Relaxed structures: P-6m2 WC(10-10) on Fm-3m Co2MnGa(100)

2 cells of WC(10-10) on 1 of Co2MnGa(100), with [1-21-3] along [011]; the film is strained by −0.1% and −2.6% in the plane and +0.8% along its normal. The learned potential PET-MAD placed the film on the substrate, for up to three pairs of terminations. DFT then relaxed up to 6 Å on each side of the interface, with the rest of the substrate held and the rest of the film rigid, and the same atoms of each slab alone.

The interface (10 C, 10 Co, 5 Ga, 5 Mn and 10 W atoms), relaxed in r2SCAN+rVV10:
40
Lattice="4.0022 0 0 0 4.0022 0 0 0 38.4" pbc="T T F"
Co 2.001 0 6.584
Co 0 2.001 6.584
Mn 0 0 7.999
Ga 2.001 2.001 7.999
Co 2.001 0 9.414
Co 0 2.001 9.414
Ga 0 0 10.829
Mn 2.001 2.001 10.829
Co 2.001 0 12.244
Co 0 2.001 12.244
Mn 0 0 13.659
Ga 2.001 2.001 13.659
Co 2.001 0 15.063
Co 0 2.002 15.063
Ga 0.001 0.001 16.447
Mn 2.002 2.002 16.468
Co 2.002 0.001 17.875
Co 0.001 2.002 17.875
Ga 2.002 2.003 19.302
Mn 0.001 0.002 19.365
C 0.968 0.969 20.992
C 3.038 3.039 20.992
W 3.003 1.004 21.798
W 1.002 3.005 21.798
C 2.003 0.003 23.474
C 0.002 2.004 23.474
W 0.002 0.003 24.328
W 2.003 2.004 24.334
C 1.003 1.003 26.012
C 3.004 3.004 26.012
W 3.002 1.006 26.866
W 1.001 3.007 26.866
C 1.999 0.003 28.547
C 4 2.004 28.547
W 4.002 0.006 29.413
W 2.001 2.007 29.413
C 0.999 1.006 31.116
C 3 3.007 31.116
W 3.002 1.008 31.873
W 1 3.009 31.873

The strained slab of P-6m2 WC(10-10) alone (10 C and 10 W atoms), relaxed in r2SCAN+rVV10:
20
Lattice="4.0022 0 0 0 4.0022 0 0 0 24" pbc="T T F"
C 0.996 1.004 6.625
C 2.997 3.005 6.625
W 2.997 1.004 7.259
W 0.996 3.005 7.259
C 1.997 0.004 8.967
C 3.998 2.005 8.967
W 3.998 0.004 9.817
W 1.997 2.005 9.817
C 0.997 1.003 11.504
C 2.998 3.004 11.504
W 2.996 1.006 12.358
W 0.995 3.007 12.358
C 1.993 0.003 14.039
C 3.994 2.004 14.039
W 3.995 0.006 14.905
W 1.994 2.007 14.905
C 0.992 1.006 16.608
C 2.993 3.007 16.608
W 2.995 1.008 17.365
W 0.994 3.009 17.365

The interface (10 C, 10 Co, 5 Ga, 5 Mn and 10 W atoms), relaxed in r2SCAN+rVV10:
40
Lattice="4.0022 0 0 0 4.0022 0 0 0 38.4" pbc="T T F"
Ga 0 0 6.657
Mn 2.001 2.001 6.657
Co 2.001 0 8.072
Co 0 2.001 8.072
Mn 0 0 9.487
Ga 2.001 2.001 9.487
Co 2.001 0 10.902
Co 0 2.001 10.902
Ga 0 0 12.317
Mn 2.001 2.001 12.317
Co 2.001 0 13.732
Co 0 2.001 13.732
Mn 4.002 0 15.137
Ga 2.001 2.001 15.139
Co 4.001 2 16.561
Co 2 4.002 16.561
Mn 1.999 2 17.941
Ga 4 4.001 17.962
Co 4 2 19.447
Co 1.998 4.001 19.447
C 2.996 1.002 20.823
C 1 2.998 20.823
W 0.996 0.999 21.672
W 2.999 3.001 21.672
C 1.997 2 23.349
C 3.998 4.001 23.349
W 3.998 2 24.212
W 1.997 4.001 24.212
C 2.998 0.998 25.895
C 0.997 2.999 25.895
W 0.996 1.001 26.749
W 2.997 3.002 26.749
C 1.993 1.999 28.43
C 3.994 4 28.43
W 1.995 0.001 29.295
W 3.996 2.002 29.295
C 2.994 1.001 30.998
C 0.993 3.002 30.998
W 0.995 1.003 31.756
W 2.996 3.004 31.756
